Relaxed structures: F-43m InSb(111)A on Pnma Ca2Ge(001)

4 cells of InSb(111)A on 2 of Ca2Ge(001), with [1-10] along [1-10]; the film is strained by +4.5% and −4.7% in the plane and +0.2% along its normal. The learned potential PET-MAD placed the film on the substrate, for up to three pairs of terminations. DFT then relaxed up to 6 Å on each side of the interface, with the rest of the substrate held and the rest of the film rigid, and the same atoms of each slab alone.

The interface (40 Ca, 20 Ge, 24 In and 24 Sb atoms), relaxed in r2SCAN+rVV10:
108
Lattice="4.8228 7.6155 0 -4.8228 7.6155 0 0 0 57.6" pbc="T T F"
Ca -1.206 3.532 6.742
Ca -1.206 11.148 6.742
Ge 1.203 1.95 7.401
Ca -3.626 6.615 7.4
Ca 1.197 6.615 7.4
Ge 1.203 9.566 7.401
Ca -1.208 8.698 8.903
Ca 3.615 8.698 8.903
Ge -1.214 5.694 9.025
Ge -1.214 13.31 9.025
Ca 1.204 3.701 9.792
Ca 1.204 11.317 9.792
Ca -3.615 7.516 11.071
Ca 1.208 7.516 11.071
Ge -1.206 1.931 11.751
Ge -1.206 9.546 11.751
Ca -1.206 4.983 11.992
Ca -1.206 12.598 11.992
Ca 1.206 2.633 13.365
Ca 1.206 10.248 13.365
Ge 1.206 5.685 13.606
Ge 1.206 13.3 13.606
Ca -1.206 7.756 14.283
Ca 3.617 7.756 14.283
Ca -1.206 3.948 15.573
Ca -1.206 11.564 15.573
Ge -3.617 9.493 16.25
Ge 1.206 9.493 16.25
Ca -3.617 6.441 16.491
Ca 1.206 6.441 16.491
Ca -1.206 8.79 17.864
Ca 3.617 8.79 17.864
Ge -1.206 5.738 18.105
Ge 3.617 5.738 18.105
Ca 1.206 3.667 18.782
Ca 1.206 11.283 18.782
Ca -3.617 7.475 20.072
Ca 1.206 7.475 20.072
Ge -1.206 1.931 20.749
Ge -1.206 9.546 20.749
Ca -1.206 4.983 20.99
Ca -1.206 12.598 20.99
Ca 1.206 2.633 22.363
Ca 1.206 10.248 22.363
Ge 1.206 5.685 22.604
Ge 1.206 13.3 22.604
Ca -1.202 7.731 23.312
Ca 3.617 7.729 23.313
Ca -1.161 3.821 24.545
Ca -1.24 11.436 24.547
Ge 1.213 1.924 25.299
Ca -3.611 6.564 25.362
Ca 1.21 6.567 25.429
Ge 1.212 9.53 25.368
Ge -1.199 5.671 26.697
Ge -1.2 13.291 26.695
Ca -1.322 8.669 27.161
Ca 3.745 8.674 27.153
Ca 1.211 11.638 27.532
Ca 1.215 4.013 27.754
In -1.464 5.829 29.323
In -0.921 13.454 29.32
In 1.219 9.27 29.714
Sb -1.127 3.009 29.93
Sb -1.254 10.632 29.93
Sb -3.6 7.591 30.033
Sb 1.219 6.558 30.23
In -1.224 2.945 32.812
In -3.593 6.859 32.768
In -1.14 10.565 32.81
In 1.228 6.732 33.053
Sb 1.23 11.826 33.746
Sb 1.229 4.041 33.786
Sb -1.186 7.954 33.822
Sb 3.645 7.95 33.822
In 1.225 4.072 36.628
In -1.186 7.879 36.628
In 3.637 7.879 36.628
In 1.225 11.687 36.628
Sb -1.186 5.259 37.579
Sb -3.597 9.067 37.579
Sb 1.226 9.067 37.579
Sb -1.186 12.875 37.579
In -1.186 5.341 40.404
In -3.598 9.149 40.404
In 1.225 9.149 40.404
In -1.186 12.956 40.404
Sb -1.186 2.721 41.356
Sb -3.597 6.528 41.356
Sb 1.226 6.528 41.356
Sb -1.186 10.336 41.356
In -1.186 2.802 44.181
In -3.598 6.61 44.181
In 1.225 6.61 44.181
In -1.186 10.418 44.181
Sb 1.226 3.99 45.132
Sb -1.186 7.798 45.132
Sb 3.637 7.798 45.132
Sb 1.226 11.605 45.132
In 1.216 3.874 47.831
In -1.127 7.72 48.031
In 3.561 7.727 48.033
In 1.215 11.437 48.026
Sb -1.141 5.037 49.001
Sb -3.602 8.885 48.976
Sb -1.247 12.656 48.998
Sb 1.217 8.871 49.153
In 1.215 3.824 50.888

The strained slab of F-43m InSb(111)A alone (24 In and 24 Sb atoms), relaxed in r2SCAN+rVV10:
48
Lattice="4.8228 7.6155 0 -4.8228 7.6155 0 0 0 34.56" pbc="T T F"
Sb -0.926 2.823 6.814
In -1.411 5.581 6.824
Sb -3.592 7.405 6.85
In 1.233 9.639 6.833
Sb -1.431 10.442 6.813
In -0.951 13.2 6.824
Sb 1.23 6.801 6.865
In -1.177 2.972 9.671
In -3.588 6.829 9.675
In 1.234 6.772 9.734
In -1.18 10.589 9.67
Sb 1.232 11.788 10.639
Sb 1.232 4.129 10.666
Sb -1.172 7.966 10.676
Sb 3.639 7.965 10.676
In 1.223 4.076 13.485
In -1.188 7.883 13.485
In 3.634 7.884 13.485
In 1.223 11.691 13.485
Sb -1.188 5.263 14.437
Sb -3.599 9.071 14.437
Sb 1.223 9.071 14.437
Sb -1.188 12.879 14.437
In -1.188 5.345 17.261
In -3.6 9.153 17.261
In 1.223 9.153 17.261
In -1.188 12.96 17.261
Sb -1.188 2.725 18.213
Sb -3.599 6.533 18.213
Sb 1.224 6.533 18.213
Sb -1.188 10.34 18.213
In -1.188 2.807 21.038
In -3.6 6.614 21.038
In 1.223 6.614 21.038
In -1.188 10.422 21.038
Sb 1.224 3.994 21.989
Sb -1.188 7.802 21.989
Sb 3.635 7.802 21.989
Sb 1.224 11.61 21.989
In 1.214 3.879 24.688
In -1.129 7.724 24.888
In 3.559 7.731 24.89
In 1.213 11.441 24.884
Sb -3.604 8.89 25.833
Sb -1.143 5.041 25.858
Sb -1.249 12.661 25.855
Sb 1.214 8.875 26.01
In 1.213 3.828 27.745

The interface (40 Ca, 20 Ge, 24 In and 24 Sb atoms), relaxed in r2SCAN+rVV10:
108
Lattice="4.8228 7.6155 0 -4.8228 7.6155 0 0 0 57.6" pbc="T T F"
Ca -1.206 3.532 6.87
Ca -1.206 11.148 6.87
Ge 1.203 1.95 7.529
Ca -3.626 6.615 7.528
Ca 1.197 6.615 7.528
Ge 1.203 9.566 7.529
Ca -1.208 8.698 9.03
Ca 3.615 8.698 9.03
Ge -1.214 5.694 9.153
Ge -1.214 13.31 9.153
Ca 1.204 3.701 9.92
Ca 1.204 11.317 9.92
Ca -3.615 7.516 11.199
Ca 1.208 7.516 11.199
Ge -1.206 1.931 11.878
Ge -1.206 9.546 11.878
Ca -1.206 4.983 12.119
Ca -1.206 12.598 12.119
Ca 1.206 2.633 13.492
Ca 1.206 10.248 13.492
Ge 1.206 5.685 13.733
Ge 1.206 13.3 13.733
Ca -1.206 7.756 14.41
Ca 3.617 7.756 14.41
Ca -1.206 3.948 15.7
Ca -1.206 11.564 15.7
Ge -3.617 9.493 16.378
Ge 1.206 9.493 16.378
Ca -3.617 6.441 16.619
Ca 1.206 6.441 16.619
Ca -1.206 8.79 17.992
Ca 3.617 8.79 17.992
Ge -1.206 5.738 18.233
Ge 3.617 5.738 18.233
Ca 1.206 3.667 18.91
Ca 1.206 11.283 18.91
Ca -3.617 7.475 20.2
Ca 1.206 7.475 20.2
Ge -1.206 1.931 20.877
Ge -1.206 9.546 20.877
Ca -1.206 4.983 21.118
Ca -1.206 12.598 21.118
Ca 1.206 2.633 22.491
Ca 1.206 10.248 22.491
Ge 1.206 5.685 22.732
Ge 1.206 13.3 22.732
Ca -1.089 7.733 23.407
Ca 3.501 7.732 23.407
Ca -1.265 3.837 24.727
Ca -1.145 11.452 24.728
Ge 1.206 2.071 25.442
Ca -3.616 6.514 25.419
Ge 1.206 9.376 25.411
Ca 1.206 6.39 25.757
Ca -1.288 8.64 27.118
Ca 3.7 8.64 27.119
Ge -1.339 5.57 27.186
Ge -1.071 13.186 27.186
Ca 1.207 11.195 28.006
Ca 1.206 3.788 28.178
Sb -3.616 6.709 28.426
In -1.199 2.308 30.161
In -1.207 9.92 30.161
In -3.614 5.928 31.113
In 1.212 6.108 31.148
Sb 1.209 3.325 31.508
Sb -1.234 7.417 31.636
Sb 3.654 7.419 31.638
Sb 1.208 10.807 31.572
In 1.206 3.402 34.396
In -1.193 7.223 34.447
In 3.605 7.223 34.448
In 1.206 11 34.413
Sb -1.205 4.575 35.368
Sb -3.617 8.383 35.368
Sb 1.206 8.383 35.368
Sb -1.205 12.191 35.368
In -1.206 4.657 38.193
In -3.617 8.465 38.193
In 1.206 8.465 38.193
In -1.206 12.272 38.193
Sb -1.205 2.037 39.144
Sb -3.617 5.845 39.144
Sb 1.206 5.845 39.144
Sb -1.205 9.652 39.144
In -1.206 2.118 41.969
In -3.617 5.926 41.969
In 1.206 5.926 41.969
In -1.206 9.734 41.969
Sb 1.206 3.306 42.921
Sb -1.205 7.114 42.921
Sb 3.617 7.114 42.921
Sb 1.206 10.921 42.921
In 1.206 3.388 45.745
In -1.206 7.195 45.745
In 3.617 7.195 45.745
In 1.206 11.003 45.745
Sb 1.206 8.364 46.642
Sb -1.218 4.564 46.71
Sb -3.617 8.349 46.701
Sb -1.193 12.18 46.709
In -0.662 4.166 49.447
In -1.762 11.787 49.441
In 1.195 8.276 49.453
In -3.626 8.777 49.493
Sb -1.155 9.396 50.742
Sb 3.551 9.391 50.743
Sb 1.197 5.759 50.772

The strained slab of F-43m InSb(111)A alone (24 In and 24 Sb atoms), relaxed in r2SCAN+rVV10:
48
Lattice="4.8228 7.6155 0 -4.8228 7.6155 0 0 0 35.84" pbc="T T F"
Sb -3.615 8.671 6.783
In -0.922 2.209 8.579
In -3.615 6.348 8.599
In -1.483 9.819 8.58
Sb 1.208 11.103 9.25
In 1.211 6.177 9.739
Sb -1.26 7.348 9.93
Sb 3.679 7.354 9.932
Sb 1.21 3.469 9.987
In 1.205 11.016 12.346
In -1.199 7.227 12.728
In 3.608 7.227 12.729
In 1.204 3.446 12.773
Sb -1.207 4.592 13.593
Sb -3.618 8.399 13.593
Sb 1.204 8.399 13.593
Sb -1.207 12.207 13.593
In -1.208 4.673 16.418
In -3.619 8.481 16.418
In 1.204 8.481 16.418
In -1.208 12.289 16.418
Sb -1.207 2.053 17.369
Sb -3.618 5.861 17.369
Sb 1.204 5.861 17.369
Sb -1.207 9.669 17.369
In -1.208 2.135 20.194
In -3.619 5.942 20.194
In 1.204 5.943 20.194
In -1.208 9.75 20.194
Sb 1.204 3.322 21.146
Sb -1.207 7.13 21.146
Sb 3.616 7.13 21.146
Sb 1.204 10.938 21.146
In 1.204 3.404 23.971
In -1.208 7.212 23.971
In 3.615 7.212 23.971
In 1.204 11.02 23.971
Sb -1.22 4.58 24.935
Sb -3.618 8.365 24.926
Sb 1.204 8.38 24.867
Sb -1.195 12.196 24.934
In -0.664 4.182 27.673
In 1.193 8.292 27.679
In -3.627 8.793 27.718
In -1.764 11.803 27.667
Sb 1.196 5.775 28.997
Sb -1.156 9.413 28.967
Sb 3.549 9.408 28.968
